Relaxed structures from a DFT study of gaseous TiF(NH2); name: amidofluorotitanium

They can include metastable forms and fragments. An ion may have rearranged or come apart. Learned potentials proposed many of the starting structures.

The neutral form of TiF(NH2) (1 F, 2 H, 1 N and 1 Ti atoms, triplet), relaxed in ωB97X-D3(BJ):
5
pbc="F F F"
Ti 1.03 0.355 -0.374
F 2.419 -0.754 -0.752
N -0.774 0.153 0.245
H -1.287 -0.693 0.452
H -1.389 0.939 0.43

The cation of TiF(NH2) (1 F, 2 H, 1 N and 1 Ti atoms, charge +1, doublet), relaxed in ωB97X-D3(BJ):
5
pbc="F F F"
Ti 1.057 0.423 -0.31
F 2.14 -0.891 -0.639
N -0.692 0.223 0.205
H -1.122 -0.693 0.323
H -1.384 0.937 0.42

The anion of TiF(NH2) (1 F, 2 H, 1 N and 1 Ti atoms, charge -1, doublet), relaxed in ωB97X-D3(BJ):
5
pbc="F F F"
Ti 1.014 0.218 -0.405
F 2.566 -0.755 -0.698
N -0.819 0.121 0.253
H -1.429 -0.585 0.638
H -1.332 1.001 0.212
